Relaxed surfaces of Fe3Co (P4/mmm)

Miller indices refer to the conventional cell with roughly a = 4.0 Å, c = 2.8 Å. A slab's termination, or an adsorbate's site, needn't be the most stable one. Unless it was free, the lattice is the bulk crystal's, which may come from another functional.

A (100) slab with OH added as an adsorbate (4 Co, 12 Fe, 1 H and 1 O atoms, net moment 39.5 μB), relaxed in RPBE with the first 8 atoms held:
18
Lattice="2.8693 4.0748 0 -2.8693 4.0748 0 0 0 20.2523" pbc="T T F"
Fe -1.435 4.075 5.826
Fe 1.435 4.075 5.826
Co 0 2.037 5.918
Co 0 6.112 5.918
Fe 0 0 7.857
Fe -1.435 2.037 7.857
Fe 1.435 2.037 7.857
Fe 0 4.075 7.857
Co 0.008 2.044 9.903
Fe -1.435 4.084 9.911
Fe 1.435 4.077 9.904
Co -0.008 6.119 9.903
Fe -1.435 2.052 11.846
Fe 1.435 2.063 11.905
Fe 0.075 4.097 11.976
Fe 2.795 4.097 11.976
O -1.435 4.389 13.292
H -1.435 4.485 14.258

A (100) slab with OH added as an adsorbate (4 Co, 12 Fe, 1 H and 1 O atoms, net moment 39.6 μB), relaxed in RPBE with the first 8 atoms held:
18
Lattice="2.8693 4.0748 0 -2.8693 4.0748 0 0 0 20.2523" pbc="T T F"
Fe -1.435 4.075 5.826
Fe 1.435 4.075 5.826
Co 0 2.037 5.918
Co 0 6.112 5.918
Fe 0 0 7.857
Fe -1.435 2.037 7.857
Fe 1.435 2.037 7.857
Fe 0 4.075 7.857
Co 0 2.034 9.916
Fe -1.437 4.072 9.907
Fe 1.437 4.072 9.907
Co 0 6.111 9.908
Fe 0 0.006 11.935
Fe 0 4.056 11.915
Fe -1.339 6.105 11.934
Fe 1.339 6.105 11.934
O 0 1.941 13.263
H 0 1.925 14.233

A (100) slab with OH added as an adsorbate (4 Co, 12 Fe, 1 H and 1 O atoms, net moment 39.4 μB), relaxed in RPBE with the first 8 atoms held:
18
Lattice="2.8693 4.0748 0 -2.8693 4.0748 0 0 0 20.2523" pbc="T T F"
Fe 0 0 5.827
Fe 0 4.075 5.827
Fe -1.435 2.037 5.869
Fe 1.435 2.037 5.869
Co 0 2.037 7.857
Fe -1.435 4.075 7.857
Fe 1.435 4.075 7.857
Co 0 6.112 7.857
Fe 0 0 9.912
Fe -1.426 2.039 9.901
Fe 1.426 2.039 9.901
Fe 0 4.069 9.904
Co 0 6.082 11.787
Co 0 2.086 11.866
Fe -1.378 4.079 11.99
Fe 1.378 4.079 11.99
O 0 0.505 13.302
H 0 0.701 14.253

A (100) slab (4 Co and 12 Fe atoms, net moment 39.3 μB), relaxed in RPBE with the first 8 atoms held:
16
Lattice="2.8693 4.0748 0 -2.8693 4.0748 0 0 0 20.2523" pbc="T T F"
Fe -1.435 4.075 5.826
Fe 1.435 4.075 5.826
Co 0 2.037 5.918
Co 0 6.112 5.918
Fe 0 0 7.857
Fe -1.435 2.037 7.857
Fe 1.435 2.037 7.857
Fe 0 4.075 7.857
Co 0 2.041 9.91
Fe -1.435 4.079 9.912
Fe 1.435 4.078 9.909
Co 0 6.116 9.91
Fe -0.002 0.009 11.938
Fe -1.435 2.049 11.896
Fe 1.435 2.044 11.897
Fe 0.002 4.084 11.938
